Relaxed structures from a DFT study of an O vacancy in a stack of amorphous HfO2 between Ti3AlC(001) electrodes

They can include metastable forms and reference structures, such as a clean host or a free molecule. Learned potentials proposed many of the starting structures, and made any amorphous part.

A periodic cell (Al24C16Hf63O125Ti56, net moment 0.8 μB), relaxed in r2SCAN:
284
Lattice="11.7866 0 0 0 11.7866 0 0.6227 -0.4848 26.7096" pbc="T T T"
Al 10.186 2.451 0.034
Ti 1.804 8.123 0.007
Al 7.427 11.081 0.019
Al 4.373 2.128 0.079
Al 1.629 10.858 0.073
Al 7.397 5.139 0.238
Al 4.537 7.987 0.178
Ti 0.055 6.661 1.818
Ti 8.936 9.594 1.779
Ti 8.922 0.807 1.936
Ti 0.047 3.702 1.934
Ti 2.971 3.673 1.874
Ti 8.968 6.707 1.946
Ti 5.934 0.71 1.96
C 1.527 2.191 1.998
C 4.475 5.127 2.042
C 10.362 5.187 1.962
Ti 2.964 6.55 2.033
C 7.456 8.108 1.972
Ti 0.087 9.593 1.99
Ti 5.986 9.573 2.007
C 4.468 11.008 1.998
C 10.376 11.065 2.002
Ti 2.979 0.677 2.069
C 7.401 2.216 2.066
Ti 8.871 3.72 2.127
C 1.539 8.085 2.082
Ti 0.064 0.729 2.218
Ti 5.908 3.634 2.154
Ti 5.978 6.609 2.207
Ti 3.058 9.498 2.208
Ti 7.396 2.068 4.139
Al 4.466 2.169 4.115
Al 10.347 2.24 4.103
Ti 1.579 2.338 4.076
Ti 4.329 5.045 4.124
Al 1.51 5.129 4.104
Al 7.462 5.134 4.103
Ti 10.511 5.24 4.069
Ti 1.434 7.935 4.13
Al 4.496 8.069 4.108
Al 10.386 8.123 4.056
Ti 7.531 8.259 4.058
Al 1.522 11.023 4.114
Ti 10.224 11.006 4.093
Ti 4.614 11.081 4.109
Al 7.429 11.06 4.098
Ti 5.964 6.607 5.98
Ti 3.035 9.532 6.041
Ti 2.996 0.722 6.13
Ti 11.775 0.799 6.06
C 1.521 2.205 6.113
Ti 8.944 3.644 6.147
C 10.377 5.178 6.14
Ti 8.922 6.663 6.059
C 7.413 8.102 6.126
Ti 11.813 9.567 6.12
C 7.41 2.2 6.216
Ti 5.945 3.647 6.154
C 4.488 5.127 6.215
Ti 2.981 6.56 6.209
C 1.537 8.1 6.202
C 4.462 11.022 6.205
C 10.358 11.074 6.173
Ti 5.928 0.72 6.339
Ti 3.066 3.597 6.342
Ti 11.873 3.72 6.311
Ti 5.974 9.599 6.259
Ti 8.844 9.629 6.308
Ti 8.858 0.725 6.363
Ti 11.867 6.625 6.391
Al 7.445 5.213 7.955
Al 4.559 7.934 7.993
Al 1.462 11.086 7.952
Al 1.677 5.122 8.103
Al 10.296 8.12 8.057
Al 4.421 2.026 8.22
Ti 1.506 2.079 8.166
Al 10.376 2.249 8.22
Ti 10.167 5.226 8.208
Ti 7.417 7.921 8.213
Ti 1.771 8.471 8.219
Ti 7.4 2.432 8.295
Ti 4.836 5.047 8.311
Ti 4.176 10.94 8.313
Ti 10.388 10.957 8.289
Al 7.324 11.1 8.258
O 4.09 1.113 9.919
O 1.628 5.31 9.924
Hf 11.924 6.93 9.951
O 6.798 11.151 10.011
O 1.271 2.267 10.093
O 10.529 2.648 10.073
O 10.653 5.332 10.114
O 4.163 10.104 10.136
Hf 3.378 6.565 10.227
O 7.333 2.4 10.289
O 7.411 8.129 10.257
O 10.135 10.837 10.272
O 4.729 4.958 10.608
O 1.869 8.062 10.606
Hf 6.554 6.147 10.775
Hf 9.317 8.991 10.8
O 1.344 -0.191 10.936
Hf 11.249 0.712 10.871
Hf 0.274 3.969 10.871
Hf 5.962 1.005 10.995
Hf 5.897 9.508 11.041
O 4.992 7.523 11.165
Hf 2.471 9.969 11.197
Hf 2.689 1.588 11.443
O 8.282 5.259 11.43
O 10.933 7.946 11.423
Hf 8.737 3.169 11.629
O 9.55 1.354 11.87
O 0.404 5.879 11.993
O 4.542 2.416 12.085
O 2.157 3.599 12.132
O 5.391 11.163 12.157
O 10.59 3.98 12.398
Hf 10.061 6.085 12.43
O 8.741 7.691 12.489
O 0.794 1.617 12.578
O 3.094 6.326 12.605
O 2.971 -0.057 12.733
O 7.144 1.01 12.652
Hf 4.126 4.303 12.675
O 3.696 9.191 12.736
O 10.995 11.392 12.686
O 6.224 8.699 12.885
O 1.134 9.541 12.85
Hf 8.971 -0.182 13.007
O 5.757 5.642 12.975
Hf 1.13 7.512 12.985
O 7.595 3.455 13.246
Hf 4.664 7.52 13.462
Hf 1.022 11.484 13.551
Hf 7.907 8.737 13.941
O 11.181 7.063 13.993
Hf 4.586 10.823 13.974
Hf 1.048 3.093 14.052
O 9.125 5.565 14.331
O 9.559 9.968 14.25
Hf 6.791 1.862 14.465
O 2.976 3.999 14.492
O 6.833 10.599 14.548
O 8.707 0.992 14.616
Hf 7.055 5.007 14.567
O 4.849 0.967 14.745
O 5.439 3.512 14.673
O 11.251 2.286 14.784
O 2.01 7.594 14.793
O 6.839 7.192 14.897
O 2.064 1.561 15.002
O 4.657 8.969 15.136
O 2.732 10.728 15.205
O 0.71 4.931 15.258
O 4.304 6.524 15.338
O 12.002 11.122 15.365
Hf 10.664 5.9 15.649
O 7.964 3.216 15.737
Hf 3.83 2.531 15.761
Hf 2.556 5.678 15.884
Hf 10.6 9.801 15.942
Hf 9.816 1.967 16.015
Hf 2.833 8.885 16.111
O 8.599 8.965 16.319
Hf 7.564 10.833 16.41
O 9.57 -0.284 16.544
O 6.795 0.915 16.459
O 10.246 4 16.578
O 6.637 5.256 16.614
O 11.126 7.832 16.634
Hf 5.794 7.499 16.671
Hf 1.677 0.073 16.815
O 3.484 4.318 16.988
O 9.191 6.268 17.034
O 6.173 9.652 17.229
O 1.379 9.809 17.288
O 11.525 1.049 17.367
O 2.257 2.055 17.427
Hf 8.407 4.425 17.39
O 2.016 7.082 17.36
O 4.928 2.373 17.587
O 3.664 -0.194 17.673
O 3.974 8.683 17.839
O 8.966 1.926 17.995
O 4.755 6.365 17.97
Hf 9.114 7.995 18.117
O 10.446 9.76 18.131
O 7.135 7.393 18.274
Hf 6.902 1.494 18.354
Hf 5.022 4.399 18.409
Hf 0.479 8.341 18.399
O 7.872 11.423 18.489
Hf 9.911 0.025 18.589
Hf 0.567 2.432 18.708
O 6.994 3.531 18.688
Hf 4.949 10.326 18.709
Hf 3.526 1.458 19.048
O 1.649 0.296 19.136
O 11.807 4.297 19.083
O 8.949 4.954 19.296
Hf 3.333 7.113 19.27
O 10.722 7.243 19.378
O 5.444 0.497 19.489
O 10.873 1.562 19.82
O 3.529 5.183 19.793
O 1.481 7.435 19.9
O 2.048 2.739 19.999
O 8.509 8.562 19.989
O 4.799 2.98 20.096
O 6.087 5.346 20.124
O 0.473 9.69 20.06
Hf 10.67 5.33 20.233
O 6.21 9.58 20.181
Hf 6.747 7.382 20.288
O 3.581 9.975 20.267
O 9.377 -0.369 20.643
O 7.659 1.922 20.734
Hf 7.654 4.085 20.665
O 4.698 7.616 20.689
Hf 1.857 10.978 20.933
O 3.455 0.877 21.116
Hf 9.63 1.535 21.335
O 9.672 3.682 21.432
O 8.081 6.119 21.418
Hf 8.035 10.011 21.355
Hf 11.628 8.339 21.491
Hf 5.369 1.519 21.578
Hf 4.53 4.789 21.552
O 0.837 0.739 21.811
O 11.314 6.222 21.907
Hf 4.832 9.459 21.922
Hf 1.915 2.443 21.976
O 6.181 11.311 22.066
O 6.274 3.49 22.21
O 6.875 8.398 22.259
O 9.827 8.875 22.264
O 3.731 3.141 22.5
O 0.582 3.836 22.601
O 3.059 5.647 22.632
O 1.367 7.706 22.567
O 0.653 10.1 22.602
O 5.676 6.036 22.84
O 3.205 10.556 22.756
O 10.517 1.661 23.093
Hf 7.527 6.612 23.292
O 8.361 10.697 23.278
Hf 1.121 5.818 23.408
O 4.031 8.261 23.357
Hf 10.413 3.81 23.561
O 5.128 1.338 23.65
O 8.416 4.636 23.659
Hf 12.087 0.213 23.773
O 2.171 1.523 23.89
Hf 2.082 9.015 23.917
Hf 6.885 -0.087 24.177
Hf 6.846 3.521 24.28
Hf 4.163 6.441 24.296
Hf 9.681 9.265 24.285
Hf 3.659 -0.026 24.591
O 7.711 1.758 24.595
O 4.986 4.439 24.65
O 11.293 5.307 24.584
O 5.303 10.53 24.581
Hf 3.55 2.987 24.714
O 8.433 7.69 24.686
O 11.373 8.251 24.75
O 10.695 10.927 24.683
O 2.201 7.086 24.806
O 2.228 4.523 24.86
O 1.741 10.886 24.905
O 10.335 3.085 25.365
O 11.955 1.028 25.68
Ti 10.916 4.688 26.545
Al 11.216 7.776 26.526
Ti 7.891 7.486 26.593
Ti 5.144 10.28 26.611
Ti 1.823 1.521 26.667
Ti 7.939 1.813 26.692
Al 2.094 4.609 26.704
Ti 5.381 4.707 26.68
Ti 11.117 10.994 26.657

A periodic cell (Al24C16Hf63O125Ti56, net moment 0.9 μB), relaxed in r2SCAN:
284
Lattice="11.7866 0 0 0 11.7866 0 0.6227 -0.4848 26.7096" pbc="T T T"
Al 10.188 2.451 0.034
Ti 1.804 8.123 0.007
Al 7.428 11.083 0.019
Al 4.373 2.124 0.079
Al 1.629 10.862 0.076
Al 7.398 5.141 0.239
Al 4.537 7.99 0.179
Ti 0.055 6.662 1.818
Ti 8.936 9.596 1.779
Ti 8.924 0.809 1.937
Ti 0.047 3.703 1.934
Ti 2.972 3.674 1.873
Ti 8.969 6.71 1.945
Ti 5.936 0.711 1.962
C 1.528 2.193 1.999
C 4.475 5.128 2.042
C 10.362 5.188 1.962
Ti 2.965 6.552 2.032
C 7.457 8.11 1.973
Ti 0.086 9.593 1.99
Ti 5.987 9.575 2.006
C 4.468 11.01 1.998
C 10.376 11.066 2.003
Ti 2.98 0.68 2.071
C 7.401 2.217 2.066
Ti 8.871 3.722 2.127
C 1.539 8.086 2.082
Ti 0.066 0.729 2.217
Ti 5.908 3.634 2.152
Ti 5.979 6.61 2.207
Ti 3.058 9.499 2.206
Ti 7.397 2.07 4.139
Al 4.467 2.171 4.116
Al 10.348 2.241 4.103
Ti 1.58 2.34 4.077
Ti 4.33 5.046 4.124
Al 1.511 5.131 4.104
Al 7.462 5.135 4.103
Ti 10.512 5.242 4.069
Ti 1.435 7.937 4.13
Al 4.496 8.071 4.108
Al 10.387 8.124 4.057
Ti 7.533 8.26 4.059
Al 1.523 11.024 4.114
Ti 10.225 11.007 4.094
Ti 4.614 11.082 4.11
Al 7.43 11.061 4.099
Ti 5.965 6.608 5.98
Ti 3.035 9.533 6.042
Ti 2.997 0.723 6.13
Ti 11.776 0.801 6.061
C 1.522 2.206 6.113
Ti 8.945 3.645 6.147
C 10.378 5.179 6.14
Ti 8.923 6.664 6.06
C 7.414 8.103 6.127
Ti 11.814 9.568 6.12
C 7.411 2.201 6.217
Ti 5.946 3.648 6.154
C 4.489 5.128 6.215
Ti 2.982 6.561 6.209
C 1.538 8.101 6.202
C 4.463 11.023 6.206
C 10.359 11.075 6.174
Ti 5.929 0.721 6.339
Ti 3.067 3.598 6.342
Ti 11.874 3.721 6.312
Ti 5.975 9.6 6.259
Ti 8.845 9.63 6.309
Ti 8.859 0.726 6.364
Ti 11.867 6.627 6.391
Al 7.446 5.213 7.956
Al 4.56 7.935 7.992
Al 1.462 11.087 7.952
Al 1.678 5.122 8.103
Al 10.298 8.121 8.058
Al 4.423 2.026 8.22
Ti 1.507 2.08 8.166
Al 10.377 2.25 8.221
Ti 10.168 5.228 8.209
Ti 7.418 7.922 8.212
Ti 1.771 8.472 8.219
Ti 7.401 2.432 8.295
Ti 4.836 5.048 8.312
Ti 4.176 10.942 8.315
Ti 10.388 10.959 8.29
Al 7.325 11.1 8.258
O 4.09 1.11 9.918
O 1.629 5.311 9.924
Hf 11.925 6.931 9.952
O 6.798 11.152 10.011
O 1.273 2.268 10.093
O 10.531 2.648 10.074
O 10.654 5.333 10.114
O 4.164 10.103 10.136
Hf 3.379 6.566 10.227
O 7.334 2.4 10.289
O 7.413 8.129 10.257
O 10.135 10.837 10.273
O 4.729 4.959 10.608
O 1.87 8.063 10.607
Hf 6.555 6.148 10.774
Hf 9.318 8.992 10.8
O 1.345 -0.19 10.936
Hf 11.249 0.712 10.87
Hf 0.275 3.969 10.871
Hf 5.963 1.005 10.995
Hf 5.899 9.509 11.04
O 4.993 7.523 11.165
Hf 2.472 9.97 11.197
Hf 2.689 1.588 11.443
O 8.283 5.26 11.431
O 10.934 7.947 11.424
Hf 8.739 3.17 11.627
O 9.55 1.354 11.869
O 0.405 5.879 11.994
O 4.543 2.416 12.084
O 2.158 3.599 12.131
O 5.391 11.162 12.156
O 10.591 3.98 12.398
Hf 10.062 6.085 12.43
O 8.742 7.691 12.49
O 0.795 1.618 12.578
O 3.095 6.325 12.605
O 2.972 -0.057 12.733
O 7.145 1.008 12.653
Hf 4.127 4.304 12.674
O 3.695 9.19 12.737
O 10.996 11.393 12.686
O 6.224 8.699 12.885
O 1.135 9.542 12.851
Hf 8.972 -0.182 13.006
O 5.758 5.642 12.974
Hf 1.131 7.513 12.985
O 7.597 3.454 13.245
Hf 4.665 7.52 13.462
Hf 1.022 11.485 13.551
Hf 7.908 8.738 13.94
O 11.182 7.063 13.994
Hf 4.586 10.822 13.974
Hf 1.049 3.093 14.052
O 9.127 5.564 14.331
O 9.559 9.969 14.251
Hf 6.792 1.862 14.464
O 2.977 3.999 14.492
O 6.833 10.599 14.549
O 8.708 0.991 14.615
Hf 7.056 5.006 14.566
O 4.85 0.968 14.745
O 5.441 3.513 14.672
O 11.253 2.285 14.784
O 2.011 7.593 14.793
O 6.84 7.192 14.896
O 2.065 1.561 15.003
O 4.659 8.968 15.136
O 2.734 10.728 15.205
O 0.711 4.931 15.258
O 4.306 6.523 15.337
O 12.003 11.122 15.365
Hf 10.665 5.9 15.649
O 7.966 3.215 15.736
Hf 3.831 2.53 15.761
Hf 2.557 5.678 15.883
Hf 10.601 9.8 15.942
Hf 9.817 1.966 16.015
Hf 2.835 8.884 16.111
O 8.601 8.966 16.32
Hf 7.566 10.833 16.41
O 9.571 -0.284 16.545
O 6.796 0.915 16.459
O 10.247 4 16.578
O 6.638 5.255 16.613
O 11.127 7.832 16.635
Hf 5.796 7.499 16.671
Hf 1.679 0.073 16.815
O 3.486 4.318 16.988
O 9.193 6.268 17.034
O 6.174 9.652 17.229
O 1.381 9.809 17.289
O 11.527 1.049 17.368
O 2.259 2.055 17.427
Hf 8.409 4.425 17.39
O 2.018 7.082 17.36
O 4.929 2.373 17.587
O 3.666 -0.194 17.673
O 3.976 8.683 17.839
O 8.967 1.926 17.995
O 4.757 6.365 17.969
Hf 9.116 7.995 18.117
O 10.447 9.759 18.131
O 7.137 7.393 18.273
Hf 6.904 1.494 18.355
Hf 5.024 4.399 18.408
Hf 0.481 8.341 18.399
O 7.874 11.423 18.489
Hf 9.912 0.024 18.589
Hf 0.568 2.431 18.709
O 6.995 3.531 18.687
Hf 4.95 10.326 18.709
Hf 3.528 1.458 19.048
O 1.651 0.295 19.136
O 11.809 4.296 19.084
O 8.95 4.954 19.296
Hf 3.335 7.112 19.27
O 10.724 7.243 19.378
O 5.446 0.496 19.488
O 10.874 1.562 19.821
O 3.531 5.182 19.792
O 1.484 7.435 19.899
O 2.049 2.739 20
O 8.51 8.562 19.989
O 4.801 2.98 20.097
O 6.089 5.346 20.124
O 0.474 9.69 20.06
Hf 10.672 5.329 20.233
O 6.211 9.579 20.18
Hf 6.748 7.382 20.287
O 3.583 9.975 20.267
O 9.378 -0.37 20.643
O 7.66 1.921 20.733
Hf 7.656 4.085 20.664
O 4.7 7.615 20.69
Hf 1.86 10.977 20.933
O 3.457 0.877 21.117
Hf 9.631 1.534 21.336
O 9.674 3.682 21.433
O 8.083 6.12 21.417
Hf 8.036 10.012 21.355
Hf 11.628 8.339 21.491
Hf 5.372 1.518 21.578
Hf 4.531 4.788 21.551
O 0.841 0.738 21.812
O 11.315 6.222 21.907
Hf 4.834 9.458 21.922
Hf 1.918 2.442 21.977
O 6.185 11.31 22.065
O 6.277 3.489 22.211
O 6.875 8.398 22.259
O 9.827 8.875 22.265
O 3.733 3.142 22.501
O 0.585 3.835 22.601
O 3.061 5.648 22.63
O 1.368 7.706 22.567
O 0.655 10.099 22.603
O 5.677 6.035 22.841
O 3.207 10.555 22.754
O 10.52 1.66 23.092
Hf 7.528 6.613 23.291
O 8.361 10.697 23.279
Hf 1.123 5.818 23.407
O 4.033 8.259 23.357
O 5.126 1.333 23.648
Hf 10.416 3.809 23.56
O 8.422 4.639 23.658
Hf 12.09 0.212 23.774
O 2.172 1.524 23.892
Hf 2.086 9.015 23.915
Hf 6.885 -0.087 24.177
Hf 6.851 3.528 24.282
Hf 4.162 6.438 24.296
Hf 9.681 9.265 24.286
Hf 3.662 -0.024 24.592
O 7.709 1.76 24.593
O 11.297 5.305 24.585
O 5.303 10.527 24.578
Hf 3.552 2.987 24.715
O 4.99 4.438 24.651
O 8.431 7.692 24.686
O 10.697 10.926 24.683
O 2.201 7.087 24.805
O 11.371 8.249 24.751
O 2.235 4.528 24.859
O 1.745 10.884 24.906
O 10.334 3.083 25.365
O 11.956 1.026 25.68
Ti 10.916 4.687 26.545
Al 11.215 7.775 26.527
Ti 7.891 7.487 26.593
Ti 5.149 10.286 26.611
Ti 1.823 1.524 26.668
Ti 7.941 1.814 26.691
Al 2.095 4.611 26.703
Ti 5.382 4.713 26.681
Ti 11.117 10.995 26.657

A periodic cell (Al24C16Hf63O126Ti56, net moment 0.8 μB), relaxed in HSE06:
285
Lattice="11.7866 0 0 0 11.7866 0 0.6227 -0.4848 26.7096" pbc="T T T"
Ti 7.238 2.307 0.017
Al 10.161 2.445 0.047
Al 1.479 5.112 0.027
Ti 1.835 8.111 0.024
Al 4.34 2.117 0.1
Al 1.625 10.882 0.134
Al 7.433 11.073 0.057
Al 4.559 7.989 0.203
Al 7.405 5.143 0.256
Ti 0.045 6.664 1.822
Ti 8.949 9.576 1.771
Ti 5.922 0.726 1.936
Ti 0.048 3.706 1.941
Ti 2.966 3.67 1.895
Ti 8.958 6.699 1.95
Ti 8.922 0.803 1.957
C 1.526 2.192 2.018
C 4.473 5.123 2.048
C 10.36 5.187 1.967
Ti 2.967 6.558 2.038
C 7.459 8.11 1.987
Ti 0.087 9.603 1.991
Ti 5.984 9.577 2.017
C 4.462 11.01 2.014
C 10.37 11.062 2.013
Ti 2.971 0.68 2.091
C 7.408 2.21 2.101
Ti 5.92 3.635 2.131
Ti 8.88 3.715 2.131
C 1.527 8.084 2.092
Ti 11.823 0.753 2.214
Ti 5.98 6.609 2.221
Ti 3.052 9.492 2.203
Al 10.385 8.125 4.049
Ti 7.395 2.072 4.147
Al 4.469 2.174 4.109
Al 10.349 2.237 4.106
Ti 1.572 2.345 4.077
Ti 4.335 5.045 4.113
Al 1.508 5.129 4.093
Al 7.463 5.128 4.099
Ti 10.514 5.24 4.061
Ti 1.431 7.931 4.127
Al 4.491 8.074 4.102
Ti 7.527 8.253 4.051
Al 1.512 11.031 4.108
Ti 10.22 11.008 4.09
Ti 4.615 11.087 4.105
Al 7.426 11.061 4.096
Ti 5.961 6.607 5.945
Ti 8.918 6.654 6.03
Ti 3.034 9.538 6.024
Ti 3 0.731 6.116
Ti 11.771 0.809 6.079
C 1.525 2.21 6.101
Ti 8.945 3.632 6.149
C 10.375 5.181 6.115
C 7.412 8.109 6.099
Ti 11.813 9.565 6.108
C 10.359 11.072 6.148
C 7.405 2.199 6.201
Ti 5.941 3.643 6.152
C 4.485 5.13 6.189
Ti 2.971 6.555 6.184
C 1.539 8.104 6.185
Ti 5.965 9.604 6.244
C 4.453 11.024 6.186
Ti 5.924 0.719 6.315
Ti 3.071 3.597 6.332
Ti 11.87 3.72 6.305
Ti 8.842 9.631 6.302
Ti 8.853 0.725 6.365
Ti 11.87 6.621 6.366
Al 7.439 5.219 7.908
Al 4.56 7.922 7.943
Al 1.47 11.091 7.924
Al 10.289 8.096 8.021
Ti 1.509 2.1 8.14
Al 1.675 5.128 8.073
Al 4.415 2.018 8.191
Al 10.382 2.254 8.193
Ti 10.168 5.225 8.166
Ti 7.411 7.916 8.161
Ti 1.777 8.481 8.187
Al 7.315 11.101 8.219
Ti 7.399 2.426 8.269
Ti 4.826 5.048 8.273
Ti 4.199 10.902 8.305
Ti 10.374 10.956 8.26
O 4.089 1.133 9.915
O 1.625 5.315 9.893
Hf 11.913 6.921 9.914
O 6.699 11.2 9.938
O 10.549 2.604 10.045
O 1.292 2.279 10.062
O 10.652 5.312 10.051
O 4.175 10.076 10.125
Hf 3.371 6.599 10.166
O 7.395 8.09 10.204
O 10.196 10.779 10.229
O 7.308 2.416 10.257
O 4.709 4.97 10.564
O 1.845 8.075 10.566
Hf 6.543 6.158 10.742
Hf 9.319 8.957 10.745
Hf 11.232 0.677 10.849
Hf 12.037 3.963 10.831
O 1.341 -0.184 10.909
Hf 5.938 1.027 10.992
Hf 5.93 9.535 11.025
O 4.989 7.532 11.136
Hf 2.47 9.97 11.168
Hf 2.668 1.585 11.428
O 8.251 5.232 11.399
O 10.907 7.918 11.392
Hf 8.688 3.148 11.641
O 9.523 1.326 11.816
O 0.372 5.873 11.954
O 8.091 10.087 12.002
O 4.499 2.447 12.075
O 2.106 3.609 12.119
O 5.387 11.178 12.144
O 10.54 3.971 12.339
Hf 10.042 6.062 12.427
O 8.716 7.643 12.475
O 0.806 1.602 12.586
Hf 4.054 4.354 12.566
O 3.058 6.34 12.552
O 2.954 -0.07 12.718
O 7.133 1.075 12.65
O 3.662 9.195 12.721
O 10.978 11.403 12.679
O 1.111 9.535 12.812
O 6.169 8.695 12.882
Hf 8.946 -0.147 13.022
O 5.698 5.636 12.99
Hf 1.112 7.505 12.953
O 7.58 3.48 13.268
Hf 4.614 7.532 13.447
Hf 1.007 11.462 13.537
Hf 7.867 8.739 13.895
O 11.186 7.041 13.974
Hf 4.564 10.833 13.959
Hf 1.075 3.08 14.062
O 9.533 9.948 14.248
O 9.136 5.558 14.337
Hf 6.792 1.881 14.498
O 3.013 4.016 14.466
O 6.846 10.601 14.545
O 8.715 1.036 14.621
Hf 7.044 5.019 14.566
O 4.856 0.966 14.74
O 2.041 7.589 14.748
O 11.259 2.319 14.791
O 5.493 3.498 14.802
O 6.872 7.222 14.893
O 2.087 1.582 15.019
O 4.649 8.989 15.113
O 2.731 10.73 15.204
O 0.73 4.934 15.255
O 4.317 6.557 15.353
O 12.006 11.109 15.361
Hf 10.676 5.902 15.649
Hf 3.861 2.549 15.766
O 7.989 3.229 15.764
Hf 2.574 5.676 15.869
Hf 10.58 9.804 15.94
Hf 9.824 1.996 16.028
Hf 2.847 8.871 16.104
O 8.607 8.983 16.361
Hf 7.563 10.837 16.413
O 9.566 -0.276 16.543
O 6.794 0.921 16.471
O 10.253 4.022 16.592
O 6.685 5.314 16.598
O 11.146 7.854 16.625
Hf 5.821 7.491 16.68
Hf 1.692 0.067 16.814
O 3.486 4.318 16.987
O 9.23 6.288 17.054
O 6.176 9.652 17.228
O 2.035 7.091 17.333
O 1.411 9.809 17.294
O 11.531 1.043 17.377
O 2.262 2.037 17.449
Hf 8.412 4.457 17.395
O 4.921 2.374 17.619
O 3.673 -0.204 17.693
O 3.998 8.672 17.836
O 8.973 1.922 18.005
O 4.78 6.348 17.977
Hf 9.125 8.006 18.141
O 10.462 9.768 18.137
O 7.149 7.401 18.297
Hf 6.91 1.504 18.366
Hf 5.004 4.386 18.445
Hf 0.493 8.356 18.4
O 7.868 11.428 18.481
Hf 9.901 0.026 18.589
Hf 0.579 2.4 18.73
O 6.992 3.55 18.685
Hf 4.964 10.32 18.719
Hf 3.53 1.44 19.062
O 11.807 4.262 19.106
O 1.656 0.292 19.157
O 8.95 4.961 19.313
Hf 3.355 7.111 19.259
O 10.743 7.249 19.39
O 5.454 0.497 19.503
O 10.873 1.534 19.832
O 3.541 5.182 19.812
O 1.508 7.437 19.875
O 2.059 2.729 20.017
O 8.521 8.552 20.024
O 4.804 2.973 20.123
O 6.085 5.339 20.148
O 0.483 9.677 20.081
Hf 10.682 5.322 20.235
O 6.224 9.58 20.202
Hf 6.755 7.379 20.311
O 3.598 9.982 20.276
O 9.349 -0.363 20.655
O 7.668 1.935 20.732
Hf 7.658 4.092 20.678
O 4.705 7.623 20.687
Hf 1.868 10.967 20.952
O 3.46 0.874 21.133
Hf 9.632 1.536 21.343
O 9.679 3.681 21.443
O 8.068 6.111 21.446
Hf 8.05 9.998 21.397
Hf 11.621 8.33 21.504
Hf 5.37 1.509 21.596
Hf 4.538 4.778 21.576
O 0.851 0.725 21.836
O 11.322 6.211 21.909
Hf 4.838 9.457 21.927
Hf 1.928 2.427 21.989
O 6.19 11.302 22.096
O 6.28 3.474 22.232
O 6.871 8.387 22.276
O 9.84 8.883 22.305
O 3.734 3.136 22.527
O 0.599 3.828 22.622
O 1.361 7.693 22.578
O 0.669 10.088 22.617
O 3.074 5.637 22.665
O 3.21 10.542 22.764
O 5.678 6.025 22.852
O 10.529 1.665 23.095
Hf 7.525 6.61 23.325
O 8.348 10.673 23.324
Hf 1.132 5.806 23.43
O 4.033 8.258 23.367
Hf 10.428 3.807 23.573
O 5.107 1.306 23.657
O 8.426 4.633 23.677
Hf 12.102 0.205 23.798
O 2.184 1.519 23.906
Hf 2.087 9 23.916
Hf 6.871 -0.102 24.212
Hf 6.858 3.533 24.305
Hf 4.177 6.45 24.308
Hf 9.69 9.268 24.337
Hf 3.662 -0.013 24.626
O 7.68 1.751 24.59
O 11.303 5.303 24.599
O 5.279 10.519 24.62
Hf 3.547 2.999 24.736
O 4.991 4.433 24.67
O 8.438 7.685 24.712
O 10.706 10.937 24.698
O 2.21 7.08 24.813
O 11.377 8.259 24.791
O 2.223 4.514 24.889
O 1.767 10.854 24.921
O 10.355 3.099 25.382
O 11.968 1.03 25.697
Ti 10.936 4.676 26.562
Ti 7.905 7.488 26.618
Al 11.222 7.762 26.557
Ti 5.18 10.304 26.648
Ti 1.807 1.545 26.69
Ti 5.383 4.729 26.701
Ti 11.159 10.993 26.682
